Relaxed surfaces of ErGa (Cmcm)

Miller indices refer to the conventional cell with roughly a = 4.2 Å, b = 10.7 Å, c = 4.0 Å. A slab's termination, or an adsorbate's site, needn't be the most stable one. Unless it was free, the lattice is the bulk crystal's, which may come from another functional.

A (111) slab (8 Er and 8 Ga atoms, net moment 1.2 μB), relaxed in r2SCAN:
16
Lattice="5.7525 0 0 1.5814 5.6424 0 0 0 24.726" pbc="T T F"
Ga 5.703 0.43 7.747
Er 1.357 3.131 7.92
Ga 4.236 2.39 8.542
Er 4.398 5.414 8.457
Ga 5.701 3.407 10.468
Er 5.557 0.405 10.697
Er 2.799 2.631 11.237
Ga 4.22 5.272 11.437
Ga 4.123 0.609 13.289
Er 5.544 3.25 13.489
Er 2.785 5.476 14.029
Ga 2.641 2.475 14.258
Ga 4.106 3.491 16.184
Er 3.944 0.468 16.269
Er 1.233 2.751 16.806
Ga 2.639 5.451 16.979

A (010) slab (6 Er and 6 Ga atoms, net moment 1.2 μB), relaxed in r2SCAN:
12
Lattice="4.0179 0 0 0 4.2655 0 0 0 28.935" pbc="T T F"
Er 1.004 0 7.757
Ga 3.013 2.133 8.278
Ga 1.004 2.133 9.923
Er 3.013 0 10.622
Er 1.004 2.133 12.989
Ga 3.013 0 13.654
Ga 1.004 0 15.281
Er 3.013 2.133 15.946
Er 1.004 0 18.313
Ga 3.013 2.133 19.012
Ga 1.004 2.133 20.657
Er 3.013 0 21.178

A (131) slab (10 Er and 10 Ga atoms, net moment 1.3 μB), relaxed in r2SCAN:
20
Lattice="5.8598 0 0 1.2024 6.913 0 0 0 25.0757" pbc="T T F"
Er 3.775 5.808 7.785
Ga 1.196 1.5 8.036
Ga 6.735 6.327 8.045
Er 4.056 1.967 8.504
Er 1.064 3.893 9.797
Ga 3.976 4.373 10.319
Ga 5.333 6.57 10.26
Er 1.21 0.171 10.714
Er 4.128 2.009 12.189
Ga 2.602 4.682 12.497
Ga 1.203 2.554 12.579
Er 5.536 5.226 12.886
Er 1.393 0.151 14.361
Ga 4.332 0.665 14.816
Ga 5.688 2.862 14.757
Er 2.742 3.342 15.279
Er 5.609 5.268 16.572
Ga 2.93 0.908 17.031
Ga 2.609 5.736 17.04
Er 5.89 1.427 17.29

A (112) slab (12 Er and 12 Ga atoms, net moment 2 μB), relaxed in r2SCAN:
24
Lattice="5.7525 0 0 -2.5896 8.8836 0 0 0 25.759" pbc="T T F"
Ga -2.387 8.224 8.019
Er 0.377 7.235 8.319
Er 1.445 1.86 8.765
Ga 4.258 0.876 9.088
Ga 1.493 4.684 9.394
Er 4.381 3.753 9.943
Er 2.967 7.084 10.614
Ga 0.052 6.134 10.991
Ga -0.007 1.15 11.207
Er 2.805 0.145 11.698
Er 1.397 3.595 12.205
Ga 4.22 2.61 12.683
Ga 1.533 6.476 13.076
Er -1.397 5.491 13.554
Er 5.537 0.057 14.061
Ga 0.007 7.936 14.552
Ga -0.052 2.952 14.768
Er 2.785 2.002 15.145
Er 1.372 5.333 15.816
Ga 4.26 4.402 16.365
Ga 1.495 8.21 16.671
Er -1.445 7.226 16.994
Er -0.377 1.851 17.44
Ga 2.387 0.862 17.74

A (221) slab (12 Er and 12 Ga atoms, net moment 1.9 μB), relaxed in r2SCAN:
24
Lattice="5.7525 0 0 1.5814 8.9592 0 0 0 25.8403" pbc="T T F"
Er 1.279 0.374 7.911
Ga 1.46 6.886 8.405
Ga 4.164 0.04 8.643
Er 4.354 6.53 9.325
Er 1.358 4.249 9.561
Ga 5.644 1.688 10.015
Ga 4.21 3.772 10.411
Er 2.778 1.191 11.05
Er 1.397 7.845 11.261
Ga 5.716 5.294 11.903
Ga 4.233 7.361 12.202
Er 2.797 4.805 12.88
Er 5.545 2.502 12.96
Ga 5.69 8.906 13.638
Ga 2.626 2.014 13.938
Er 2.774 8.422 14.579
Er 5.564 6.117 14.791
Ga 4.132 3.536 15.429
Ga 2.698 5.62 15.826
Er 1.232 3.059 16.279
Er 3.988 0.778 16.515
Ga 4.178 7.268 17.198
Ga 1.13 0.422 17.435
Er 1.311 6.933 17.929

A (113) slab (18 Er and 18 Ga atoms, net moment 1.9 μB), relaxed in r2SCAN:
36
Lattice="5.7525 0 0 -1.0082 12.5453 0 0 0 25.8722" pbc="T T F"
Er 2.93 4.901 7.938
Ga -0.845 11.269 8.04
Ga 0.011 3.964 8.154
Er 1.927 10.274 8.176
Er 1.361 1.215 8.949
Ga 3.043 7.609 8.897
Ga 4.189 0.096 9.293
Er 0.166 6.658 9.276
Ga 1.565 3.864 10.217
Er 4.379 2.817 10.548
Er 4.535 9.789 10.457
Ga 1.623 8.83 10.68
Ga 5.744 0.096 11.366
Er 2.979 6.141 11.532
Er 1.764 11.587 11.793
Ga 0.036 5.073 11.885
Er 1.364 2.381 12.782
Ga 3.103 8.861 12.793
Ga 4.231 1.326 13.079
Er 0.218 7.806 13.09
Ga 1.545 5.113 13.987
Er 4.562 11.145 14.079
Er 4.355 4.046 14.34
Ga 1.59 10.091 14.507
Ga -0.041 1.357 15.192
Er 2.955 7.37 15.324
Er 2.799 0.398 15.415
Ga 0.016 6.323 15.656
Er 1.415 3.529 16.596
Ga 3.144 10.091 16.579
Er 0.22 8.972 16.924
Ga 4.291 2.578 16.976
Ga 1.571 6.223 17.718
Er 4.399 12.458 17.696
Ga 1.418 11.463 17.832
Er 4.404 5.286 17.934

A (311) slab (16 Er and 16 Ga atoms, net moment 2.2 μB), relaxed in r2SCAN:
32
Lattice="7.0168 0 0 1.1818 9.8116 0 0 0 25.0533" pbc="T T F"
Ga 0.837 1.728 7.866
Er 4.251 7.108 7.976
Er 5.415 3.525 8.223
Ga 1.999 9.048 8.28
Ga 6.623 8.494 8.994
Er 1.874 4.025 9.156
Ga 6.62 5.938 9.318
Er 3.098 0.574 9.375
Ga 4.175 5.435 10.264
Er 6.579 0.984 10.462
Er 1.895 7.366 10.716
Ga 4.287 2.896 10.794
Ga 1.91 2.428 11.641
Er 5.487 7.79 11.668
Er 6.624 4.381 11.964
Ga 3.181 9.71 12.094
Ga 7.788 9.213 12.959
Er 3.164 4.73 13.09
Er 4.3 1.321 13.385
Ga 0.861 6.683 13.412
Er 0.875 1.745 14.338
Ga 5.501 6.215 14.259
Er 3.209 8.127 14.592
Ga 5.612 3.677 14.789
Ga 3.167 3.173 15.735
Er 6.69 8.537 15.678
Er 0.896 5.086 15.897
Ga 3.165 0.617 16.059
Ga 0.772 0.064 16.773
Er 4.372 5.587 16.83
Er 5.536 2.003 17.077
Ga 1.934 7.383 17.187

A (113) slab (18 Er and 18 Ga atoms, net moment 2 μB), relaxed in r2SCAN:
36
Lattice="5.7525 0 0 -1.0082 12.5453 0 0 0 27.1409" pbc="T T F"
Ga -0.816 11.27 8.005
Er 1.953 10.242 8.189
Ga 3.173 7.578 8.958
Er 1.426 1.138 9.102
Ga 4.248 0.131 9.258
Er 0.271 6.538 9.351
Ga 1.497 3.878 10.119
Er 4.59 9.801 10.445
Er 4.37 2.836 10.561
Ga 1.639 8.78 10.671
Ga 5.725 0.103 11.412
Er 2.993 6.107 11.576
Er 1.799 11.574 11.719
Ga 0.046 5.064 11.909
Er 1.39 2.38 12.762
Ga 3.126 8.845 12.783
Ga 4.199 1.316 13.134
Er 0.227 7.797 13.121
Ga 1.553 5.118 14.007
Er 4.517 11.183 14.02
Er 4.362 4.054 14.379
Ga 1.618 10.134 14.358
Ga -0.046 1.37 15.232
Er 2.945 7.405 15.422
Er 2.759 0.327 15.564
Ga 0.027 6.331 15.729
Ga 3.106 10.199 16.47
Er 1.383 3.598 16.58
Er 0.154 9.178 16.696
Ga 4.256 2.556 17.022
Er 4.473 12.441 17.79
Ga 1.504 6.303 17.883
Er 4.326 5.296 18.039
Ga 1.572 11.402 18.183
Er 2.791 8.737 18.952
Ga -0.192 7.71 19.136

A (001) slab (6 Er and 6 Ga atoms, net moment 0.2 μB), relaxed in r2SCAN:
12
Lattice="4.2655 0 0 2.1328 5.3426 0 0 0 25.3247" pbc="T T F"
Er 4.266 1.382 7.727
Ga 4.266 4.452 7.701
Ga 2.133 0.801 9.662
Er 2.133 3.787 9.702
Er 4.266 1.459 11.657
Ga 4.266 4.518 11.671
Ga 2.133 0.824 13.654
Er 2.133 3.883 13.668
Er 4.266 1.556 15.622
Ga 4.266 4.541 15.662
Ga 2.133 0.89 17.623
Er 2.133 3.961 17.598

A (130) slab (8 Er and 8 Ga atoms, net moment 4.3 μB), relaxed in r2SCAN:
16
Lattice="4.0179 0 0 0 8.3355 0 0 0 24.724" pbc="T T F"
Ga 1.004 5.478 7.84
Er 1.004 2.375 8.175
Er 3.013 7.504 8.465
Ga 3.013 4.385 8.856
Ga 1.004 0.386 10.341
Er 1.004 5.627 10.851
Er 3.013 2.448 11.214
Ga 3.013 7.71 11.597
Ga 1.004 3.599 13.127
Er 1.004 0.526 13.51
Er 3.013 5.683 13.873
Ga 3.013 2.588 14.383
Ga 1.004 6.925 15.868
Er 1.004 3.806 16.259
Er 3.013 0.599 16.549
Ga 3.013 5.832 16.884
